Relaxed structures: Fd-3m HfW2(100) on P63mc GaN(11-20)

1 cell of HfW2(100) on 1 of GaN(11-20), with [01-1] along [0001]; the film is strained by +3.1% and −3.0% in the plane and +0.1% along its normal. The learned potential PET-MAD placed the film on the substrate, for up to three pairs of terminations. DFT then relaxed up to 6 Å on each side of the interface, with the rest of the substrate held and the rest of the film rigid, and the same atoms of each slab alone.

The interface (24 Ga, 7 Hf, 24 N and 14 W atoms), relaxed in r2SCAN+rVV10:
69
Lattice="5.1828 0 0 0 5.512 0 0 0 44.8" pbc="T T F"
N 3.25 0.934 6.888
N 0.658 4.575 6.888
Ga 5.057 0.725 7.116
Ga 2.465 4.783 7.114
Ga 2.592 1.857 8.437
Ga 5.181 3.653 8.436
N 0.642 1.835 8.475
N 3.233 3.675 8.475
N 3.223 0.927 10.064
Ga 5.177 0.911 10.092
N 0.632 4.583 10.064
Ga 2.586 4.6 10.092
N 0.639 1.837 11.659
Ga 2.591 1.837 11.659
Ga 0 3.675 11.659
N 3.23 3.675 11.659
Ga 0 0.919 13.25
N 3.23 0.919 13.25
N 0.639 4.593 13.25
Ga 2.591 4.593 13.25
N 0.639 1.837 14.841
Ga 2.591 1.837 14.841
Ga 0 3.675 14.841
N 3.23 3.675 14.841
Ga 0 0.919 16.433
N 3.23 0.919 16.433
N 0.639 4.593 16.433
Ga 2.591 4.593 16.433
N 0.639 1.837 18.024
Ga 2.591 1.837 18.024
Ga 0 3.675 18.024
N 3.23 3.675 18.024
Ga 0.002 0.921 19.624
N 3.235 0.921 19.601
N 0.639 4.593 19.628
Ga 2.589 4.604 19.591
N 3.239 3.677 21.149
N 0.649 1.837 21.222
Ga 2.599 1.854 21.181
Ga 0.001 3.674 21.236
N 3.264 0.908 22.728
Ga 2.592 4.603 22.707
Ga 0.025 0.913 22.825
N 0.648 4.587 22.848
N 3.268 3.653 24.202
Ga 2.716 1.738 24.372
N 0.693 1.814 24.417
Ga 5.172 3.741 24.555
Hf 2.444 4.341 25.955
W 0.846 1.572 26.416
W 3.565 1.487 26.844
Hf 4.928 4.294 27.684
W 2.245 0.175 28.585
W 2.253 2.906 28.566
Hf 4.87 1.544 29.523
W 0.978 4.295 30.463
W 3.558 4.292 30.48
Hf 2.267 1.542 31.41
W 4.859 0.163 32.356
W 4.858 2.919 32.355
Hf 2.268 4.298 33.321
W 0.969 1.543 34.252
W 3.568 1.542 34.253
Hf 4.862 4.299 35.212
W 2.27 0.171 36.147
W 2.273 2.912 36.145
Hf 4.864 1.548 37.044
W 0.905 4.305 37.873
W 3.645 4.303 37.872

The strained slab of Fd-3m HfW2(100) alone (7 Hf and 14 W atoms), relaxed in r2SCAN+rVV10:
21
Lattice="5.1828 0 0 0 5.512 0 0 0 25.6" pbc="T T F"
Hf 2.325 4.353 6.869
W 1.018 1.596 7.545
W 3.63 1.596 7.545
Hf 4.915 4.352 8.557
W 2.324 0.224 9.435
W 2.324 2.967 9.434
Hf 4.915 1.595 10.376
W 1.031 4.351 11.328
W 3.616 4.351 11.328
Hf 2.323 1.596 12.269
W 4.915 0.217 13.216
W 4.915 2.973 13.214
Hf 2.324 4.353 14.181
W 1.025 1.597 15.111
W 3.624 1.596 15.113
Hf 4.918 4.353 16.071
W 2.326 0.225 17.006
W 2.33 2.966 17.004
Hf 4.921 1.602 17.903
W 0.961 4.359 18.732
W 3.701 4.357 18.731

The interface (24 Ga, 7 Hf, 24 N and 14 W atoms), relaxed in r2SCAN+rVV10:
69
Lattice="5.1828 0 0 0 5.512 0 0 0 44.8" pbc="T T F"
N 3.25 0.934 6.917
N 0.658 4.575 6.917
Ga 5.057 0.725 7.145
Ga 2.465 4.783 7.143
N 0.642 1.835 8.504
Ga 2.592 1.857 8.466
N 3.233 3.675 8.504
Ga 5.181 3.653 8.465
N 3.223 0.927 10.093
Ga 5.177 0.911 10.121
N 0.632 4.583 10.093
Ga 2.586 4.6 10.121
N 0.639 1.837 11.688
Ga 2.591 1.837 11.688
Ga 0 3.675 11.688
N 3.23 3.675 11.688
Ga 0 0.919 13.279
N 3.23 0.919 13.279
N 0.639 4.593 13.279
Ga 2.591 4.593 13.279
N 0.639 1.837 14.87
Ga 2.591 1.837 14.87
Ga 0 3.675 14.87
N 3.23 3.675 14.87
Ga 0 0.919 16.462
N 3.23 0.919 16.462
N 0.639 4.593 16.462
Ga 2.591 4.593 16.462
N 0.639 1.837 18.053
Ga 2.591 1.837 18.053
Ga 0 3.675 18.053
N 3.23 3.675 18.053
Ga 0.007 0.916 19.638
N 3.241 0.919 19.63
N 0.646 4.594 19.643
Ga 2.597 4.598 19.639
N 0.661 1.844 21.222
Ga 2.607 1.851 21.208
Ga 0.014 3.677 21.242
N 3.248 3.679 21.229
Ga 0.037 0.918 22.8
N 3.28 0.919 22.764
N 0.663 4.592 22.826
Ga 2.599 4.595 22.812
Ga 2.75 1.784 24.415
N 0.703 1.894 24.399
N 3.262 3.676 24.43
Ga 0.086 3.737 24.562
W 0.688 0.478 25.837
W 3.134 5.127 25.85
Hf 1.889 2.86 27.006
W 4.508 1.449 27.788
W 4.505 4.222 27.805
Hf 1.917 0.078 28.759
W 0.62 2.839 29.708
W 3.217 2.818 29.705
Hf 4.514 0.075 30.637
W 1.923 1.451 31.591
W 1.924 4.207 31.592
Hf 4.514 2.83 32.537
W 0.631 0.074 33.48
W 3.217 0.074 33.48
Hf 1.925 2.831 34.444
W 4.519 1.452 35.371
W 4.518 4.209 35.373
Hf 1.928 0.076 36.276
W 0.628 2.836 37.234
W 3.23 2.834 37.235
Hf 4.518 0.083 37.941

The strained slab of Fd-3m HfW2(100) alone (7 Hf and 14 W atoms), relaxed in r2SCAN+rVV10:
21
Lattice="5.1828 0 0 0 5.512 0 0 0 25.6" pbc="T T F"
W 0.845 0.127 6.855
W 3.304 0.128 6.853
Hf 2.074 2.883 7.681
W 4.665 1.514 8.591
W 4.665 4.25 8.591
Hf 2.073 0.126 9.559
W 0.778 2.882 10.495
W 3.368 2.881 10.495
Hf 4.663 0.125 11.443
W 2.072 1.503 12.383
W 2.073 4.259 12.384
Hf 4.663 2.882 13.33
W 0.78 0.126 14.272
W 3.366 0.127 14.273
Hf 2.074 2.883 15.237
W 4.668 1.504 16.164
W 4.667 4.261 16.166
Hf 2.077 0.128 17.069
W 0.777 2.889 18.026
W 3.379 2.886 18.028
Hf 4.667 0.136 18.733
